Relaxed surfaces of CdSe (P63mc)

Miller indices refer to the conventional cell with roughly a = 4.3 Å, c = 7.0 Å. A slab's termination, or an adsorbate's site, needn't be the most stable one. Unless it was free, the lattice is the bulk crystal's, which may come from another functional.

A (10-13) slab (28 Cd and 28 Se atoms), relaxed in r2SCAN+rVV10 with the first 22 atoms held:
56
Lattice="8.6369 0 0 2.1592 13.2442 0 0 0 28.2909" pbc="T T F"
Se 4.318 11.239 11.419
Se 8.637 11.239 11.419
Cd 2.159 12.759 11.496
Cd 6.478 12.759 11.496
Se 2.159 4.089 11.75
Se 6.478 4.089 11.75
Cd 4.318 3.496 13.152
Cd 8.637 3.496 13.152
Se 2.159 8.071 13.406
Se 6.478 8.071 13.406
Cd 4.318 9.59 13.483
Cd 8.637 9.59 13.483
Se 4.318 0.92 13.738
Se 8.637 0.92 13.738
Cd 2.159 0.328 15.139
Cd 6.478 0.328 15.139
Se 4.318 4.902 15.394
Se 8.637 4.902 15.394
Cd 2.159 6.422 15.47
Cd 6.478 6.422 15.47
Se 4.318 10.996 15.725
Se 8.637 10.996 15.725
Se 2.166 4.249 7.338
Se 6.47 4.233 7.331
Se 2.16 10.146 7.608
Se 6.483 10.714 7.625
Cd 4.325 5.447 8.071
Cd 8.629 5.369 8.136
Cd 2.153 12.512 8.194
Cd 4.488 9.947 8.955
Cd 8.472 9.931 8.958
Se 4.317 0.937 9.313
Cd 2.402 2.657 9.409
Cd 6.234 2.654 9.412
Se 8.636 1.348 9.561
Se 8.636 7.348 9.828
Se 4.322 7.364 9.826
Cd 2.163 6.664 11.128
Cd 6.476 6.659 11.131
Cd 2.156 10.475 17.17
Cd 6.481 10.543 17.176
Se 6.479 1.606 17.442
Cd 4.424 3.202 17.388
Cd 8.531 3.205 17.391
Se 2.157 1.79 17.471
Se 6.478 7.881 17.724
Se 2.159 7.797 17.791
Cd 8.592 6.649 18.53
Cd 4.363 6.651 18.532
Cd 4.311 12.837 18.87
Cd 8.644 12.743 18.967
Se 2.194 11.553 19.585
Se 6.443 11.586 19.602
Cd 2.16 4.174 19.788
Se 4.614 4.432 19.816
Se 8.343 4.433 19.82

A (10-12) slab (24 Cd and 24 Se atoms), relaxed in r2SCAN+rVV10 with the first 22 atoms held:
48
Lattice="8.6369 0 0 0 10.2701 0 0 0 29.7566" pbc="T T F"
Cd 0 1.19 11.461
Cd 4.318 1.19 11.461
Se 2.159 9.954 11.68
Se 6.478 9.954 11.68
Cd 0 5.417 12.316
Cd 4.318 5.417 12.316
Se 0 3.003 13.389
Se 4.318 3.003 13.389
Cd 2.159 8.736 14.024
Cd 6.478 8.736 14.024
Se 0 7.23 14.243
Se 4.318 7.23 14.243
Cd 2.159 2.693 14.878
Cd 6.478 2.693 14.878
Se 2.159 0.279 15.951
Se 6.478 0.279 15.951
Cd 0 6.012 16.587
Cd 4.318 6.012 16.587
Se 2.159 4.506 16.806
Se 6.478 4.506 16.806
Cd 0 10.239 17.441
Cd 4.318 10.239 17.441
Se 4.318 8.55 7.978
Se 0 8.091 8.191
Cd 0 0.242 8.322
Se 4.318 2.07 8.916
Se 0 2.617 9.093
Cd 2.451 3.667 9.544
Cd 6.186 3.667 9.544
Cd 2.361 8.245 9.525
Cd 6.276 8.245 9.525
Se 2.159 5.826 10.85
Se 6.478 5.826 10.85
Se 4.318 7.829 18.514
Se 0 7.806 18.58
Cd 2.227 3.36 19.192
Cd 6.41 3.36 19.192
Se 0 1.876 19.328
Se 4.318 1.765 19.355
Cd 2.215 7.471 20.109
Cd 6.422 7.471 20.109
Cd 0 0 21.141
Se 2.448 5.045 21.209
Se 6.189 5.045 21.209
Cd 4.318 10.237 21.245
Cd 0 5.029 21.309
Se 2.133 9.199 22.108
Se 6.504 9.199 22.108

A (10-14) slab (28 Cd and 28 Se atoms), relaxed in r2SCAN+rVV10 with the first 20 atoms held:
56
Lattice="8.6369 0 0 0 16.5323 0 0 0 25.5242" pbc="T T F"
Se 2.159 13.516 11.177
Se 6.478 13.516 11.177
Cd 0 15.015 11.435
Cd 4.318 15.015 11.435
Cd 2.159 5.621 11.966
Cd 6.478 5.621 11.966
Se 2.159 2.993 12.238
Se 6.478 2.993 12.238
Se 0 10.132 12.769
Se 4.318 10.132 12.769
Cd 2.159 11.631 13.027
Cd 6.478 11.631 13.027
Cd 0 2.237 13.558
Cd 4.318 2.237 13.558
Se 0 16.142 13.83
Se 4.318 16.142 13.83
Se 2.159 6.747 14.361
Se 6.478 6.747 14.361
Cd 0 8.247 14.619
Cd 4.318 8.247 14.619
Se 8.631 12.827 7.284
Se 4.314 13.607 7.717
Se 2.144 3.802 7.84
Se 6.481 3.793 7.849
Cd 8.629 15.072 8.195
Cd 2.333 12.248 8.552
Cd 6.295 12.253 8.563
Cd 8.63 4.825 8.819
Cd 4.313 4.854 8.75
Se 2.17 9.639 8.856
Se 6.463 9.642 8.86
Se 4.323 0.226 9.48
Cd 2.361 1.853 9.543
Cd 6.273 1.874 9.593
Se 8.636 0.545 9.718
Cd 8.636 9.246 10.138
Cd 4.316 9.179 10.162
Se 0.002 6.51 10.783
Se 4.316 6.478 10.773
Cd 2.155 4.292 15.109
Cd 6.478 4.362 15.238
Cd 2.161 15.35 15.155
Cd 6.476 15.441 15.178
Se 2.162 12.667 15.539
Se 6.476 12.776 15.472
Cd 4.373 11.425 16.029
Cd 8.585 11.424 16.011
Se 0.007 3.279 16.144
Se 4.309 3.28 16.138
Cd 0.009 0.841 17.101
Cd 4.308 0.842 17.094
Cd 2.158 8.994 17.245
Se 4.608 9.116 17.175
Se 8.346 9.121 17.172
Se 2.159 16.122 17.696
Se 6.476 16.167 17.726

A (10-13) slab (14 Cd and 14 Se atoms), relaxed in r2SCAN+rVV10 with the first 12 atoms held:
28
Lattice="4.3185 0 0 2.1592 13.2442 0 0 0 26.8893" pbc="T T F"
Cd 2.159 6.664 11.165
Se 4.318 11.239 11.419
Cd 2.159 12.759 11.496
Se 2.159 4.089 11.75
Cd 4.318 3.496 13.152
Se 2.159 8.071 13.406
Cd 4.318 9.59 13.483
Se 4.318 0.92 13.738
Cd 2.159 0.328 15.139
Se 4.318 4.902 15.394
Cd 2.159 6.422 15.47
Se 4.318 10.996 15.725
Se 2.159 4.206 7.136
Se 2.159 10.087 7.548
Cd 4.318 5.404 7.907
Cd 2.159 12.48 8.083
Cd 4.318 9.808 9.145
Cd 2.159 2.908 9.405
Se 4.318 1.295 9.467
Se 4.318 7.224 9.742
Cd 2.159 10.495 17.241
Se 2.159 1.828 17.274
Cd 4.318 3.35 17.699
Se 2.159 7.869 17.687
Cd 4.318 6.691 18.668
Cd 4.318 13.016 18.855
Se 2.159 11.761 19.523
Se 4.318 4.554 19.93

A (10-14) slab (14 Cd and 14 Se atoms), relaxed in r2SCAN+rVV10 with the first 12 atoms held:
28
Lattice="4.3185 0 0 0 16.5323 0 0 0 24.9935" pbc="T T F"
Cd 0 9.005 10.374
Se 0 6.378 10.646
Se 2.159 13.516 11.177
Cd 0 15.015 11.435
Cd 2.159 5.621 11.966
Se 2.159 2.993 12.238
Se 0 10.132 12.769
Cd 2.159 11.631 13.027
Cd 0 2.237 13.558
Se 0 16.142 13.83
Se 2.159 6.747 14.361
Cd 0 8.247 14.619
Se 0 12.731 7.319
Se 2.159 3.705 7.696
Cd 0 14.982 8.201
Cd 0 4.826 8.6
Cd 2.159 12.004 8.812
Se 2.159 9.443 8.97
Se 0 0.484 9.641
Cd 2.159 2.083 9.715
Cd 2.159 15.279 15.181
Se 2.159 12.673 15.461
Cd 2.159 4.613 15.674
Se 0 3.242 16.083
Cd 0 11.31 16.211
Se 0 8.997 17.075
Cd 0 0.854 17.192
Se 2.159 16.139 17.701
